Relaxed surfaces of MoTa35N18 (Cm)

Miller indices refer to the conventional cell with roughly a = 15.9 Å, b = 9.2 Å, c = 9.8 Å, beta = 90.0°. A slab's termination, or an adsorbate's site, needn't be the most stable one. Unless it was free, the lattice is the bulk crystal's, which may come from another functional.

A (20-1) slab (2 Mo, 36 N and 70 Ta atoms), relaxed in r2SCAN with the first 40 atoms held:
108
Lattice="9.158 0 0 -4.579 12.6438 0 0 0 26.8487" pbc="T T F"
Ta 3.059 1.778 11.149
Ta 6.099 1.778 11.149
Ta 0 1.79 11.153
N 4.579 9.331 11.576
Ta -1.527 4.243 11.985
Ta 1.527 4.243 11.985
Ta 4.579 4.237 11.983
N 3.047 5.767 12.094
N 6.111 5.767 12.094
Ta -1.518 7.31 12.18
Ta 1.518 7.31 12.18
Ta 4.579 7.284 12.174
N 4.579 2.182 12.597
Ta -3.03 9.716 13.011
Ta 3.03 9.716 13.011
Mo 0 9.723 13.09
N -1.534 11.25 13.13
N 1.534 11.25 13.13
Ta 1.521 0.147 13.218
Ta 4.579 0.13 13.211
Ta 7.637 0.147 13.218
N 0 7.698 13.63
Ta 3.052 2.586 14.041
Ta 6.106 2.586 14.041
Ta 0 2.59 14.053
N 1.529 4.115 14.14
N 7.629 4.115 14.14
Ta 0 5.634 14.245
Ta 3.054 5.644 14.249
Ta 6.104 5.644 14.249
N 0 0.545 14.67
Ta -1.51 8.085 15.082
Ta 1.51 8.085 15.082
Ta 4.579 8.082 15.093
N -3.049 9.604 15.166
N 3.049 9.604 15.166
Ta -1.523 11.12 15.27
Ta 1.523 11.12 15.27
Ta 4.579 11.135 15.281
N 4.579 6.034 15.717
N 4.579 12.616 7.648
N -3.051 9.092 7.792
N 3.051 9.092 7.792
Ta -1.47 7.662 8.049
Ta 1.47 7.662 8.049
Ta 4.579 7.589 8.065
Ta 4.579 10.647 8.125
Ta -1.637 10.586 8.297
Ta 1.637 10.586 8.297
N 4.579 5.579 8.533
N 3.068 1.975 8.826
N 6.09 1.975 8.826
Ta 1.525 0.42 8.857
Ta 7.633 0.42 8.857
Ta 4.579 0.488 9.01
Ta 4.579 3.536 9.147
Ta 1.634 3.42 9.281
Ta 7.524 3.42 9.281
N 0 11.059 9.543
Ta 0 5.888 9.93
Ta 3.022 5.862 9.905
Ta 6.136 5.862 9.905
N -1.507 7.425 10.087
N 1.507 7.425 10.087
Ta -3.085 8.885 10.124
Ta 3.085 8.885 10.124
Ta 0 8.985 10.109
N 0 3.841 10.54
Ta 4.579 11.371 10.929
N 1.505 0.256 11.036
N 7.653 0.256 11.036
Ta -1.519 11.414 11
Ta 1.519 11.414 11
Ta 4.579 0.923 16.137
Ta 1.497 0.969 16.132
Ta 7.661 0.969 16.132
N 3.078 2.472 16.214
N 6.08 2.472 16.214
Ta 1.518 3.962 16.289
Ta 4.579 3.999 16.298
Ta 7.64 3.962 16.289
N 0 11.518 16.745
Ta 0 6.377 17.15
Ta 3.069 6.47 17.138
Ta 6.089 6.47 17.138
N -1.506 7.934 17.187
N 1.506 7.934 17.187
Ta 0 9.471 17.341
Ta -3.019 9.502 17.36
Ta 3.019 9.502 17.36
N 0 4.317 17.803
Ta -1.632 11.973 18.004
Ta 1.632 11.973 18.004
Ta 4.579 11.825 18.131
Ta 0 2.234 18.296
Ta 3.024 2.342 18.319
Ta 6.134 2.342 18.319
N 1.514 0.753 18.469
N 7.644 0.753 18.469
N 4.579 9.775 18.725
Mo 4.579 4.776 18.908
Ta -1.684 4.757 19.011
Ta 1.684 4.757 19.011
Ta -1.461 7.678 19.236
Ta 1.461 7.678 19.236
Ta 4.579 7.755 19.195
N 3.039 6.273 19.452
N 6.119 6.273 19.452

A (20-1) slab (2 Mo, 36 N and 70 Ta atoms), relaxed in r2SCAN with the first 40 atoms held:
108
Lattice="9.158 0 0 -4.579 12.6438 0 0 0 26.832" pbc="T T F"
Ta 0 5.634 11.151
Ta 3.054 5.644 11.155
Ta 6.104 5.644 11.155
N 0 0.545 11.576
Ta -1.51 8.085 11.988
Ta 1.51 8.085 11.988
Ta 4.579 8.082 11.999
N -3.049 9.604 12.072
N 3.049 9.604 12.072
Ta -1.523 11.12 12.176
Ta 1.523 11.12 12.176
Ta 4.579 11.135 12.187
N 4.579 6.034 12.623
Ta 1.524 0.947 13.021
Ta 4.579 0.926 13.004
Ta 7.634 0.947 13.021
N 3.056 2.454 13.106
N 6.102 2.454 13.106
Ta 1.522 3.978 13.202
Ta 4.579 3.97 13.194
Ta 7.636 3.978 13.202
N 0 11.52 13.63
Ta 0 6.413 14.054
Ta 3.057 6.414 14.07
Ta 6.101 6.414 14.07
N -1.526 7.937 14.145
N 1.526 7.937 14.145
Ta -3.059 9.461 14.235
Ta 0 9.473 14.239
Ta 3.059 9.461 14.235
N 0 4.371 14.663
Ta -1.527 11.926 15.072
Ta 1.527 11.926 15.072
Ta 4.579 11.92 15.069
N 1.532 0.806 15.18
N 7.626 0.806 15.18
Ta 0 2.323 15.261
Ta 3.061 2.349 15.266
Ta 6.097 2.349 15.266
N 4.579 9.865 15.683
N 0 3.815 7.632
N 1.53 0.289 7.79
N 7.628 0.289 7.79
Ta 0 1.849 8.112
Ta 4.579 11.432 8.078
Ta -1.464 11.515 8.059
Ta 1.464 11.515 8.059
Ta 2.939 1.788 8.283
Ta 6.219 1.788 8.283
N 4.579 9.421 8.536
Ta -1.525 4.278 8.843
Ta 1.525 4.278 8.843
N 3.064 5.836 8.828
N 6.094 5.836 8.828
Ta 4.579 4.352 9.003
Ta 4.579 7.391 9.146
Ta -1.621 7.282 9.278
Ta 1.621 7.282 9.278
N 4.579 2.265 9.51
Ta -3.001 9.702 9.89
Ta 3.001 9.702 9.89
Mo 0 9.725 9.989
Ta 1.49 0.094 10.128
Ta 7.668 0.094 10.128
Ta 4.579 0.186 10.126
N -1.495 11.26 10.084
N 1.495 11.26 10.084
N 0 7.706 10.541
Ta 0 2.588 10.912
Ta 3.053 2.631 10.962
Ta 6.105 2.631 10.962
N 1.504 4.116 11.018
N 7.654 4.116 11.018
Ta -1.514 4.803 16.116
Ta 1.514 4.803 16.116
Mo 4.579 4.754 16.177
N 3.075 6.298 16.236
N 6.083 6.298 16.236
Ta -1.52 7.81 16.289
Ta 1.52 7.81 16.289
Ta 4.579 7.828 16.283
N 4.579 2.733 16.719
Ta 0 10.226 17.138
Ta -3.071 10.305 17.121
Ta 3.071 10.305 17.121
N -1.502 11.782 17.173
N 1.502 11.782 17.173
Ta 1.564 0.707 17.357
Ta 4.579 0.672 17.351
Ta 7.594 0.707 17.357
N 0 8.156 17.784
Ta 2.971 3.182 17.998
Ta 6.187 3.182 17.998
Ta 0 3.028 18.116
Ta 0 6.07 18.277
Ta 3.026 6.172 18.334
Ta 6.132 6.172 18.334
N -1.515 4.589 18.462
N 1.515 4.589 18.462
N 0 0.996 18.729
Ta -1.643 8.591 19.021
Ta 1.643 8.591 19.021
Ta 4.579 8.595 19
Ta -1.484 11.511 19.22
Ta 1.484 11.511 19.22
Ta 4.579 11.617 19.184
N -3.058 10.095 19.451
N 3.058 10.095 19.451

A (110) slab (2 Mo, 36 N and 70 Ta atoms), relaxed in r2SCAN with the first 48 atoms held:
108
Lattice="9.1529 0 0 -0.0092 9.8603 0 0 0 29.9148" pbc="T T F"
Ta 1.511 3.717 11.857
Ta 4.564 3.697 11.857
Ta 7.615 3.718 11.859
Ta 1.533 8.638 11.878
Ta 7.622 8.633 11.866
Ta 4.556 8.662 11.883
N 3.038 2.468 12.744
N 6.095 2.455 12.749
N 9.144 4.936 12.743
N 3.056 7.391 12.744
N 6.081 7.4 12.742
N 0.001 9.839 12.751
Ta 1.514 1.23 13.621
Ta 4.551 1.197 13.623
Ta 7.62 1.202 13.622
Ta 1.518 6.152 13.626
Ta 4.566 6.152 13.629
Ta 7.624 6.157 13.622
Ta 3.036 3.723 14.502
Ta 6.087 3.71 14.501
Ta 9.136 3.716 14.501
Ta 0.01 8.636 14.514
Mo 3.09 8.606 14.535
Ta 6.078 8.636 14.517
N 1.515 2.466 15.381
N 7.612 2.461 15.38
N 4.57 4.929 15.389
N 1.522 7.39 15.4
N 7.623 7.401 15.391
N 4.552 9.846 15.381
Ta 3.033 1.196 16.251
Ta 6.095 1.21 16.268
Ta 9.139 1.218 16.269
Ta 6.09 6.144 16.268
Ta 9.136 6.132 16.271
Ta 3.043 6.15 16.265
Ta 1.508 3.694 17.147
Ta 4.559 3.709 17.145
Ta 7.615 3.704 17.147
Ta 4.567 8.634 17.133
Ta 1.524 8.659 17.13
Ta 7.624 8.646 17.155
N 3.046 2.452 18.026
N 6.083 2.46 18.027
N 9.141 4.912 18.029
N 3.03 7.397 18.022
N 6.096 7.399 18.034
N 9.142 9.857 18.033
N -0.001 0.143 7.627
N 3.001 2.27 7.601
N 6.148 2.265 7.599
N 9.143 5.08 7.628
N 2.995 7.2 7.601
N 6.135 7.203 7.613
Ta 4.574 1.349 8.288
Ta 4.561 6.278 8.294
Ta 1.53 1.215 8.398
Ta 7.616 1.214 8.398
Ta 7.608 6.146 8.404
Ta 1.526 6.15 8.398
Ta 9.144 3.758 9.117
Ta -0.008 8.687 9.121
Ta 3.029 3.697 9.184
Ta 6.105 3.691 9.191
Ta 3.034 8.628 9.201
Ta 6.107 8.629 9.193
N 1.508 2.483 10.105
N 7.633 2.479 10.109
N 4.569 4.902 10.051
N 1.512 7.416 10.114
N 7.624 7.413 10.108
N 4.566 9.846 10.053
Ta -0.001 1.23 11.017
Ta 3.064 1.211 10.983
Ta 6.082 1.206 10.988
Ta 3.059 6.126 10.984
Ta 6.074 6.128 10.993
Ta 9.146 6.173 11.013
Ta 1.502 1.231 18.918
Ta 4.567 1.202 18.936
Ta 7.627 1.234 18.918
Ta 4.565 6.147 18.936
Ta 1.504 6.152 18.92
Ta 7.629 6.152 18.908
Ta 3.024 3.733 19.778
Ta 6.107 3.733 19.778
Ta 9.144 3.672 19.768
Ta 9.131 8.605 19.775
Ta 3.024 8.656 19.775
Ta 6.113 8.65 19.795
N 1.503 2.447 20.715
N 7.631 2.447 20.715
N 4.567 4.946 20.723
N 7.633 7.34 20.708
N 1.49 7.386 20.717
N 4.572 9.856 20.733
Ta 9.138 6.02 21.545
Ta 9.133 1.093 21.552
Ta 3.015 1.197 21.551
Ta 6.116 1.205 21.563
Ta 3.017 6.144 21.558
Ta 6.11 6.151 21.553
Mo 7.573 8.78 22.196
Ta 4.562 3.54 22.273
Ta 1.558 3.774 22.323
Ta 7.572 3.777 22.322
Ta 4.523 8.481 22.302
Ta 1.578 8.693 22.335

A (111) slab (2 Mo, 36 N and 70 Ta atoms), relaxed in r2SCAN with the first 40 atoms held:
108
Lattice="9.1529 0 0 4.5723 12.6566 0 0 0 26.8619" pbc="T T F"
Ta 4.577 10.61 11.131
Ta 10.687 10.631 11.144
Ta 7.634 10.605 11.155
N 4.572 5.507 11.57
Ta 1.524 0.395 11.983
Ta 4.567 0.4 11.989
Ta 7.614 0.393 11.961
N 3.041 1.926 12.074
N 6.096 1.93 12.079
Ta 1.515 3.45 12.172
Ta 4.565 3.454 12.176
Ta 7.618 3.46 12.181
N 9.152 10.999 12.598
Ta 3.053 5.908 13.02
Ta 6.099 5.901 13.02
Ta 9.148 5.9 13.022
N 7.638 7.42 13.109
N 10.663 7.428 13.113
Ta 6.115 8.934 13.215
Ta 9.137 8.949 13.234
Ta 12.204 8.938 13.203
N 9.151 3.844 13.628
Ta 4.565 11.387 14.036
Ta 7.617 11.405 14.042
Ta 10.665 11.403 14.046
N 1.511 0.266 14.137
N 7.627 0.261 14.131
Ta 3.044 1.787 14.231
Ta 6.09 1.78 14.225
Ta 9.14 1.792 14.232
N 4.582 9.323 14.648
Ta 4.565 4.229 15.069
Ta 7.624 4.247 15.076
Ta 10.672 4.24 15.074
N 3.052 5.769 15.178
N 6.103 5.754 15.178
Mo 7.671 7.244 15.266
Ta 4.592 7.281 15.269
Ta 10.659 7.279 15.271
N 4.569 2.176 15.675
N 4.575 8.803 7.633
N 3.047 5.257 7.795
N 6.082 5.278 7.794
Ta 1.478 3.823 8.04
Ta 7.68 3.873 8.044
Ta 4.579 3.761 8.072
Ta 4.568 6.831 8.119
Ta 7.508 6.766 8.282
Ta 10.792 6.756 8.291
N 4.6 1.727 8.521
Ta 12.202 9.264 8.839
N 7.644 10.808 8.83
N 10.653 10.786 8.806
Ta 6.093 9.256 8.85
Ta 9.149 9.318 9.003
Ta 9.16 12.347 9.136
Ta 6.19 12.24 9.27
Mo 12.045 12.229 9.379
N 9.15 7.228 9.508
Ta 3.018 2.014 9.886
Ta 6.14 2.034 9.901
Ta 9.14 2.054 9.923
N 1.506 3.591 10.079
N 7.645 3.601 10.084
Ta 3.081 5.054 10.123
Ta 6.07 5.068 10.125
Ta 9.154 5.153 10.125
N 9.152 0.015 10.524
Ta 4.575 7.554 10.912
Ta 7.623 7.596 10.958
Ta 10.675 7.602 10.963
N 6.079 9.086 11.036
N 12.223 9.091 11.015
Ta 9.125 9.72 16.104
Ta 6.056 9.794 16.126
Ta 12.221 9.768 16.115
N 7.639 11.282 16.217
N 10.639 11.268 16.213
Ta 1.51 0.12 16.279
Ta 4.566 0.145 16.276
Ta 7.621 0.115 16.279
N 9.13 7.679 16.724
Ta 9.144 2.536 17.132
Ta 3.062 2.615 17.119
Ta 6.077 2.61 17.116
N 1.496 4.095 17.175
N 7.639 4.095 17.166
Ta 9.148 5.634 17.312
Ta 6.129 5.666 17.343
Ta 3.008 5.666 17.356
N 9.142 0.463 17.77
Ta 7.478 8.129 17.942
Ta 10.764 8.136 17.992
Ta 4.553 7.984 18.126
Ta 4.565 11.038 18.279
Ta 7.593 11.139 18.331
Ta 10.684 11.134 18.322
N 6.07 9.559 18.475
N 12.198 9.557 18.46
N 4.574 5.952 18.725
Ta 1.63 0.905 19.014
Ta 4.566 0.907 19.002
Ta 7.503 0.91 19.012
Ta 1.476 3.829 19.216
Ta 7.655 3.837 19.207
Ta 4.568 3.928 19.181
N 3.044 2.41 19.449
N 6.088 2.411 19.447

A (100) slab (2 Mo, 36 N and 70 Ta atoms), relaxed in r2SCAN with the first 48 atoms held:
108
Lattice="9.158 0 0 0 9.8603 0 0 0 29.8912" pbc="T T F"
N 4.579 0.021 11.876
N 1.526 2.458 11.869
N 7.632 2.458 11.869
N 4.579 4.924 11.859
N 1.529 7.398 11.85
N 7.629 7.398 11.85
Ta 3.052 6.144 12.732
Ta 6.106 6.144 12.732
Ta 0 6.155 12.738
Ta 0 1.213 12.753
Ta 3.057 1.224 12.765
Ta 6.101 1.224 12.765
Ta 1.521 3.728 13.619
Ta 4.579 3.71 13.624
Ta 7.637 3.728 13.619
Ta 1.522 8.642 13.616
Ta 4.579 8.632 13.615
Ta 7.636 8.642 13.616
N 0 0.003 14.508
N 3.045 2.472 14.516
N 6.113 2.472 14.516
N 0 4.948 14.501
N 3.056 7.395 14.497
N 6.102 7.395 14.497
Ta 1.549 1.203 15.385
Ta 7.609 1.203 15.385
Mo 4.579 1.257 15.442
Ta 4.579 6.14 15.375
Ta 1.524 6.167 15.375
Ta 7.634 6.167 15.375
Ta 3.061 8.668 16.245
Ta 6.097 8.668 16.245
Ta 0 3.731 16.264
Ta 3.056 3.713 16.265
Ta 6.102 3.713 16.265
Ta 0 8.644 16.257
N 4.579 0.018 17.133
N 1.53 2.466 17.134
N 7.628 2.466 17.134
N 4.579 4.936 17.148
N 1.532 7.411 17.145
N 7.626 7.411 17.145
Ta 0 1.234 18.031
Ta 3.069 1.23 18.021
Ta 6.089 1.23 18.021
Ta 0 6.149 18.018
Ta 3.052 6.156 18.016
Ta 6.106 6.156 18.016
Ta 3.034 1.176 7.549
Ta 6.124 1.176 7.549
Ta 3.015 6.09 7.56
Ta 6.143 6.09 7.56
Ta 0 6.332 7.614
Mo 0 1.441 7.721
Ta 1.538 3.718 8.338
Ta 7.62 3.718 8.338
Ta 4.579 3.841 8.342
Ta 1.542 8.659 8.332
Ta 7.616 8.659 8.332
Ta 4.579 8.783 8.351
N 3.061 2.476 9.168
N 6.097 2.476 9.168
N 0 4.921 9.169
N 3.067 7.417 9.171
N 6.091 7.417 9.171
N 0 9.833 9.167
Ta 1.531 1.201 10.105
Ta 7.627 1.201 10.105
Ta 4.579 1.254 10.129
Ta 1.544 6.131 10.108
Ta 7.614 6.131 10.108
Ta 4.579 6.183 10.121
Ta 0 3.722 10.961
Ta 3.064 3.693 10.974
Ta 6.094 3.693 10.974
Ta 3.067 8.638 10.973
Ta 6.091 8.638 10.973
Ta 0 8.652 10.96
Ta 1.506 3.727 18.896
Ta 4.579 3.703 18.878
Ta 7.652 3.727 18.896
Ta 4.579 8.634 18.881
Ta 1.509 8.672 18.893
Ta 7.649 8.672 18.893
N 0 0.037 19.835
N 3.062 2.455 19.781
N 6.096 2.455 19.781
N 0 4.954 19.831
N 3.061 7.388 19.773
N 6.097 7.388 19.773
Ta 1.538 1.246 20.701
Ta 7.62 1.246 20.701
Ta 1.537 6.172 20.689
Ta 7.621 6.172 20.689
Ta 4.579 1.178 20.766
Ta 4.579 6.114 20.762
Ta 3.045 3.727 21.486
Ta 6.113 3.727 21.486
Ta 3.044 8.65 21.486
Ta 6.114 8.65 21.486
Ta 0 3.595 21.596
Ta 0 8.521 21.591
N 1.572 2.672 22.282
N 7.586 2.672 22.282
N 4.579 4.795 22.258
N 1.571 7.6 22.279
N 7.587 7.6 22.279
N 4.579 9.717 22.26

A (11-1) slab (2 Mo, 36 N and 70 Ta atoms), relaxed in r2SCAN with the first 41 atoms held:
108
Lattice="9.1529 0 0 4.5621 12.6499 0 0 0 26.8272" pbc="T T F"
N 6.096 12.395 11.132
N 12.183 12.386 11.124
Ta 4.551 4.798 11.583
Ta 7.62 4.801 11.579
Ta 10.667 4.822 11.561
Ta 1.543 1.819 11.74
Ta 4.565 1.841 11.729
Ta 7.632 1.807 11.734
N 9.163 3.302 11.667
N 7.612 6.884 12.159
N 10.668 6.889 12.157
Ta 4.564 11.979 12.602
Ta 7.614 11.953 12.606
Ta 10.666 11.957 12.611
N 9.141 10.454 12.688
Ta 4.559 8.962 12.753
Ta 7.615 8.96 12.758
Ta 10.661 8.952 12.763
N 3.066 1.39 13.196
N 6.09 1.395 13.189
Ta 3.033 6.444 13.632
Ta 6.095 6.466 13.636
Ta 9.139 6.473 13.631
N 4.561 4.956 13.712
Mo 3.099 3.46 13.83
Ta 6.087 3.472 13.798
Ta 9.172 3.47 13.795
N 6.083 8.542 14.223
N 12.199 8.535 14.227
Ta 1.527 0.977 14.66
Ta 4.575 0.979 14.662
Ta 7.634 0.979 14.654
N 4.562 12.127 14.734
Ta 6.082 10.622 14.809
Ta 9.136 10.606 14.821
Ta 12.186 10.624 14.809
N 1.531 3.054 15.267
N 7.632 3.057 15.253
Ta 4.564 8.114 15.701
Ta 7.616 8.124 15.685
Ta 10.664 8.127 15.687
N 4.571 12.639 7.37
Ta 4.543 1.182 7.555
Ta 1.558 1.527 7.643
Ta 7.592 1.487 7.644
Ta 6.048 11.144 7.748
Ta 9.162 11.146 7.689
Mo 12.302 11.109 7.858
N 1.555 3.5 8.071
N 7.583 3.468 8.088
N 9.134 7.017 8.373
Ta 4.537 8.757 8.473
Ta 7.604 8.592 8.557
Ta 10.643 8.592 8.559
Ta 7.646 5.488 8.712
Ta 10.631 5.495 8.708
Ta 4.579 5.877 8.725
N 7.637 10.668 9.056
N 10.657 10.663 9.065
Ta 3.097 3.157 9.474
Ta 6.049 3.154 9.481
Ta 9.151 3.189 9.521
N 4.578 1.599 9.62
Ta 3.057 0.129 9.704
Ta 6.105 0.135 9.685
Ta 9.164 0.122 9.653
N 3.053 5.222 10.085
N 6.085 5.209 10.11
N 4.567 8.827 10.594
Ta 6.102 10.302 10.557
Ta 9.142 10.294 10.555
Ta 12.187 10.316 10.562
Ta 3.024 7.335 10.67
Ta 6.099 7.322 10.679
Ta 9.134 7.266 10.664
Ta 4.574 5.12 15.839
Ta 7.622 5.14 15.84
Ta 10.69 5.133 15.812
N 9.149 6.623 15.799
N 7.609 10.211 16.277
N 10.666 10.211 16.279
Ta 3.039 2.631 16.681
Ta 6.116 2.634 16.688
Ta 9.145 2.645 16.74
N 4.581 1.164 16.774
Ta 4.562 12.233 16.86
Ta 7.659 12.271 16.898
Ta 10.62 12.271 16.897
N 3.059 4.751 17.296
N 6.078 4.762 17.308
Ta 9.137 9.635 17.643
Ta 6.065 9.944 17.666
Ta 12.217 9.943 17.665
Ta 3.034 6.833 17.913
Ta 6.107 6.842 17.917
Ta 9.143 6.81 18.013
N 4.565 8.408 18.003
N 6.116 11.927 18.304
N 12.162 11.925 18.304
Ta 7.604 1.249 18.726
Ta 1.554 1.251 18.725
Ta 4.565 4.153 18.696
Ta 7.612 4.357 18.701
Ta 10.678 4.355 18.696
Ta 4.574 1.528 18.829
N 9.148 2.831 19.028
N 7.575 6.29 19.178
N 10.718 6.285 19.17

A (010) slab (3 Mo, 54 N and 105 Ta atoms), relaxed in r2SCAN with the first 54 atoms held:
162
Lattice="9.8603 0 0 0.0171 15.8502 0 0 0 27.1267" pbc="T T F"
Ta 1.225 0.887 12.029
Ta 6.138 0.88 12.029
N 0.005 2.636 12.029
N 4.921 2.643 12.029
Ta 3.714 4.406 12.029
Ta 8.656 4.391 12.029
Ta 1.222 6.164 12.029
Ta 6.155 6.164 12.029
N 4.942 7.921 12.029
N 9.859 7.937 12.029
Mo 8.62 9.627 12.029
Ta 3.737 9.694 12.029
Ta 6.167 11.445 12.029
Ta 1.246 11.454 12.029
N 4.953 13.21 12.029
N 9.856 13.193 12.029
Ta 3.737 14.976 12.029
Ta 8.652 14.963 12.029
Ta 8.647 7.049 13.539
Ta 1.21 8.824 13.547
Ta 6.176 14.085 13.549
N 2.458 -0.001 13.561
N 7.403 0.01 13.559
Ta 3.702 1.769 13.553
Ta 8.666 1.759 13.578
Ta 1.227 3.528 13.551
Ta 6.141 3.525 13.55
N 2.471 5.294 13.558
N 7.411 5.275 13.555
Ta 3.722 7.053 13.556
Ta 6.165 8.804 13.552
N 2.482 10.573 13.552
N 7.405 10.553 13.563
Ta 3.733 12.337 13.556
Ta 8.654 12.304 13.551
Ta 1.221 14.092 13.554
Ta 1.201 0.899 15.09
Ta 6.156 0.879 15.085
N 2.474 2.647 15.085
N 7.397 2.628 15.074
Ta 3.724 4.412 15.081
Ta 8.645 4.379 15.086
Ta 1.212 6.167 15.083
Ta 6.167 6.16 15.088
N 2.466 7.924 15.076
N 7.411 7.935 15.078
Ta 3.71 9.694 15.084
Ta 8.675 9.684 15.059
Ta 1.236 11.453 15.086
Ta 6.149 11.45 15.087
N 2.48 13.219 15.079
N 7.419 13.2 15.082
Ta 3.73 14.978 15.081
Ta 8.656 14.974 15.098
N 0.019 0.018 7.473
N 4.954 0.014 7.456
N 0.007 5.274 7.452
N 4.945 5.288 7.46
N 0.013 10.569 7.462
N 4.942 10.569 7.459
Ta 3.884 1.716 7.629
Ta 1.058 3.572 7.599
Ta 6.038 3.609 7.61
Ta 3.881 6.994 7.621
Ta 8.81 6.989 7.626
Ta 1.084 8.873 7.614
Ta 6.009 8.873 7.615
Ta 3.883 12.277 7.613
Ta 8.818 12.279 7.625
Ta 1.099 14.165 7.602
Ta 6.03 14.169 7.614
Mo 8.881 1.753 7.72
Ta 1.241 0.904 8.939
N 7.372 2.64 8.944
N 2.466 2.651 8.94
Ta 3.709 4.382 8.936
Ta 8.633 4.37 8.938
Ta 1.23 6.196 8.941
Ta 6.169 6.198 8.945
N 7.413 7.938 8.949
Ta 3.704 9.667 8.934
Ta 1.253 11.481 8.932
Ta 6.166 11.487 8.927
N 2.487 13.215 8.943
Ta 3.721 14.949 8.933
Ta 8.66 14.954 8.924
Ta 6.151 0.911 8.964
N 2.472 7.927 8.953
Ta 8.658 9.672 8.963
N 7.425 13.212 8.951
N 7.406 0.006 10.513
Ta 3.688 1.756 10.519
Ta 8.623 1.759 10.51
Ta 1.245 3.531 10.507
Ta 6.163 3.54 10.521
N 2.471 5.289 10.515
N 7.411 5.281 10.518
Ta 3.7 7.043 10.516
Ta 8.627 7.044 10.531
Ta 1.234 8.83 10.521
Ta 6.181 8.819 10.516
N 2.485 10.571 10.521
N 7.402 10.554 10.514
Ta 3.717 12.326 10.511
Ta 8.633 12.294 10.516
Ta 1.245 14.093 10.51
Ta 6.195 14.094 10.513
N 2.482 15.844 10.521
N 4.932 -0.001 16.616
N 9.847 0.016 16.618
Mo 8.611 1.739 16.618
Ta 3.717 1.772 16.61
Ta 1.242 3.517 16.62
Ta 6.164 3.514 16.613
N 4.943 5.283 16.615
N 9.856 5.267 16.614
Ta 8.642 7.046 16.609
Ta 3.719 7.058 16.611
Ta 1.24 8.803 16.618
Ta 6.161 8.798 16.613
N 0.014 10.565 16.615
N 4.936 10.568 16.617
Ta 3.717 12.34 16.615
Ta 8.654 12.33 16.615
Ta 1.242 14.081 16.616
Ta 6.171 14.083 16.616
Ta 1.18 0.921 18.156
Ta 6.116 0.909 18.176
N 2.479 2.647 18.204
N 7.395 2.633 18.221
Ta 3.759 4.381 18.176
Ta 8.683 4.356 18.17
Ta 1.186 6.186 18.171
Ta 6.129 6.188 18.173
N 2.472 7.925 18.202
N 7.411 7.925 18.201
Ta 3.757 9.663 18.178
Ta 8.691 9.662 18.174
Ta 1.198 11.477 18.18
Ta 6.125 11.474 18.176
N 2.481 13.215 18.208
N 7.413 13.209 18.204
Ta 3.766 14.949 18.177
Ta 8.697 14.943 18.163
Ta 3.75 1.608 19.483
Ta 8.699 1.607 19.457
Ta 1.192 3.685 19.49
Ta 6.109 3.689 19.488
Ta 3.759 6.889 19.478
Ta 8.692 6.882 19.481
Ta 1.194 8.968 19.486
Ta 6.127 8.965 19.482
Ta 3.765 12.172 19.484
Ta 8.694 12.169 19.485
Ta 1.195 14.264 19.477
Ta 6.129 14.256 19.48
N 2.461 0.012 19.663
N 7.407 0.019 19.652
N 2.476 5.291 19.666
N 7.416 5.275 19.663
N 2.478 10.571 19.674
N 7.409 10.568 19.668
